Relaxed structures from a DFT study of Al on Pt's site at the coherent twin boundary on (111) in Pt (Fm-3m)

They can include metastable forms and reference structures, such as a clean host or a free molecule. Learned potentials proposed many of the starting structures, and made any amorphous part.

A guest at one site (AlPt191), relaxed in r2SCAN:
192
Lattice="8.3613 -4.8274 0 0 9.6548 0 0 0 36.4897" pbc="T T T"
Pt 5.549 -3.204 2.236
Pt 1.369 -0.79 2.189
Pt 4.161 -0.787 2.229
Pt 6.963 -0.83 2.229
Pt 0 1.58 2.189
Pt 2.812 1.624 2.236
Pt 5.599 1.618 2.229
Pt 1.399 3.997 2.229
Pt 4.2 4.04 2.229
Pt 6.993 4.037 2.189
Pt 0 6.408 2.236
Pt 2.762 6.445 2.229
Pt 6.967 -4.023 4.479
Pt 2.789 -1.61 4.51
Pt 5.57 -1.607 4.511
Pt 1.394 0.805 4.479
Pt 4.185 0.808 4.511
Pt 6.968 0.8 4.511
Pt 0 3.22 4.51
Pt 2.792 3.22 4.511
Pt 5.573 3.217 4.51
Pt 1.393 5.627 4.511
Pt 4.177 5.635 4.511
Pt 0 8.045 4.479
Pt 4.185 -2.416 6.789
Pt 6.97 -2.416 6.774
Pt 0 0 6.758
Pt 2.784 -0.001 6.774
Pt 5.574 0 6.783
Pt 1.391 2.411 6.774
Pt 4.176 2.411 6.789
Pt 6.969 2.417 6.774
Pt 0 4.832 6.789
Pt 2.787 4.827 6.783
Pt 5.577 4.826 6.774
Pt 1.393 7.244 6.774
Pt 5.574 -3.218 9.081
Pt 1.393 -0.804 9.074
Pt 4.181 -0.805 9.084
Pt 6.968 -0.804 9.084
Pt 0 1.609 9.074
Pt 2.787 1.609 9.081
Pt 5.574 1.609 9.084
Pt 1.394 4.023 9.084
Pt 4.18 4.023 9.084
Pt 6.968 4.023 9.074
Pt 0 6.436 9.081
Pt 2.787 6.436 9.084
Pt 4.18 -2.414 11.386
Pt 6.968 -2.415 11.382
Pt 0 0 11.378
Pt 2.786 0 11.382
Pt 5.574 0 11.386
Pt 1.393 2.412 11.382
Pt 4.181 2.414 11.386
Pt 6.969 2.415 11.382
Pt 0 4.827 11.386
Pt 2.787 4.827 11.386
Pt 5.575 4.828 11.382
Pt 1.393 7.242 11.382
Pt 6.968 -4.023 13.653
Pt 2.787 -1.609 13.655
Pt 5.575 -1.609 13.656
Pt 1.393 0.804 13.653
Pt 4.18 0.804 13.656
Pt 6.968 0.805 13.656
Pt 0 3.218 13.655
Pt 2.787 3.218 13.656
Pt 5.574 3.218 13.655
Pt 1.394 5.633 13.656
Pt 4.181 5.632 13.656
Pt 0 8.046 13.653
Pt 5.574 -3.218 15.931
Pt 1.393 -0.805 15.93
Pt 4.181 -0.805 15.931
Pt 6.968 -0.805 15.931
Pt 0 1.609 15.93
Pt 2.787 1.609 15.931
Pt 5.574 1.609 15.931
Pt 1.393 4.023 15.931
Pt 4.181 4.023 15.931
Pt 6.968 4.023 15.93
Pt 0 6.437 15.931
Pt 2.787 6.437 15.931
Pt 4.181 -2.414 18.208
Pt 6.968 -2.414 18.208
Pt 0 0 18.208
Pt 2.787 0 18.208
Pt 5.574 0 18.208
Pt 1.393 2.413 18.208
Pt 4.181 2.414 18.208
Pt 6.968 2.414 18.208
Pt 0 4.827 18.208
Pt 2.787 4.827 18.208
Pt 5.575 4.827 18.208
Pt 1.393 7.241 18.208
Pt 6.968 -4.023 20.486
Pt 2.787 -1.609 20.485
Pt 5.574 -1.609 20.485
Pt 1.393 0.805 20.486
Pt 4.181 0.805 20.485
Pt 6.968 0.805 20.485
Pt 0 3.218 20.485
Pt 2.787 3.218 20.485
Pt 5.574 3.218 20.485
Pt 1.393 5.632 20.485
Pt 4.181 5.632 20.485
Pt 0 8.046 20.486
Pt 5.574 -3.218 22.76
Pt 1.393 -0.804 22.762
Pt 4.18 -0.804 22.759
Pt 6.968 -0.805 22.759
Pt 0 1.609 22.762
Pt 2.787 1.609 22.76
Pt 5.575 1.609 22.759
Pt 1.394 4.022 22.759
Pt 4.181 4.023 22.759
Pt 6.968 4.023 22.762
Pt 0 6.437 22.76
Pt 2.787 6.437 22.759
Pt 4.181 -2.414 25.03
Pt 6.969 -2.415 25.034
Pt 0 0 25.037
Pt 2.786 0 25.034
Pt 5.574 0 25.029
Pt 1.393 2.413 25.034
Pt 4.18 2.414 25.03
Pt 6.968 2.415 25.034
Pt 0 4.828 25.03
Pt 2.787 4.827 25.029
Pt 5.575 4.827 25.034
Pt 1.393 7.242 25.034
Pt 6.968 -4.023 27.341
Pt 2.787 -1.609 27.335
Pt 5.574 -1.609 27.331
Pt 1.393 0.804 27.341
Pt 4.181 0.805 27.331
Pt 6.968 0.804 27.331
Pt 0 3.219 27.335
Pt 2.787 3.218 27.331
Pt 5.574 3.218 27.335
Pt 1.394 5.632 27.331
Pt 4.18 5.632 27.331
Pt 0 8.046 27.341
Pt 4.176 -2.411 29.627
Pt 6.969 -2.417 29.641
Pt 2.784 0.001 29.641
Pt 5.574 0 29.633
Pt 1.393 2.41 29.641
Pt 4.185 2.416 29.627
Pt 6.97 2.416 29.641
Pt 0 4.822 29.627
Pt 2.787 4.827 29.633
Pt 5.577 4.828 29.641
Pt 1.391 7.243 29.641
Pt 0 0 29.658
Pt 5.573 -3.217 31.905
Pt 1.394 -0.805 31.936
Pt 4.185 -0.808 31.905
Pt 6.968 -0.8 31.905
Pt 0 1.609 31.936
Pt 2.789 1.61 31.905
Pt 5.57 1.607 31.905
Pt 1.393 4.028 31.905
Pt 4.177 4.02 31.905
Pt 6.967 4.023 31.936
Pt 0 6.435 31.905
Pt 2.792 6.434 31.905
Pt 6.993 -4.037 34.227
Pt 2.812 -1.624 34.179
Pt 5.599 -1.618 34.187
Pt 1.369 0.79 34.227
Pt 4.161 0.787 34.187
Pt 6.963 0.83 34.187
Pt 0 3.247 34.179
Pt 2.762 3.21 34.187
Pt 5.549 3.204 34.179
Pt 4.2 5.615 34.187
Pt 1.399 5.658 34.187
Pt 0 8.074 34.227
Pt 4.181 -2.414 36.453
Pt 6.988 -2.45 36.453
Al 0 0 36.453
Pt 2.746 0 36.453
Pt 5.574 0 36.453
Pt 1.373 2.378 36.453
Pt 4.181 2.414 36.453
Pt 6.988 2.45 36.453
Pt 0 4.827 36.453
Pt 2.787 4.827 36.453
Pt 5.616 4.827 36.453
Pt 1.373 7.277 36.453
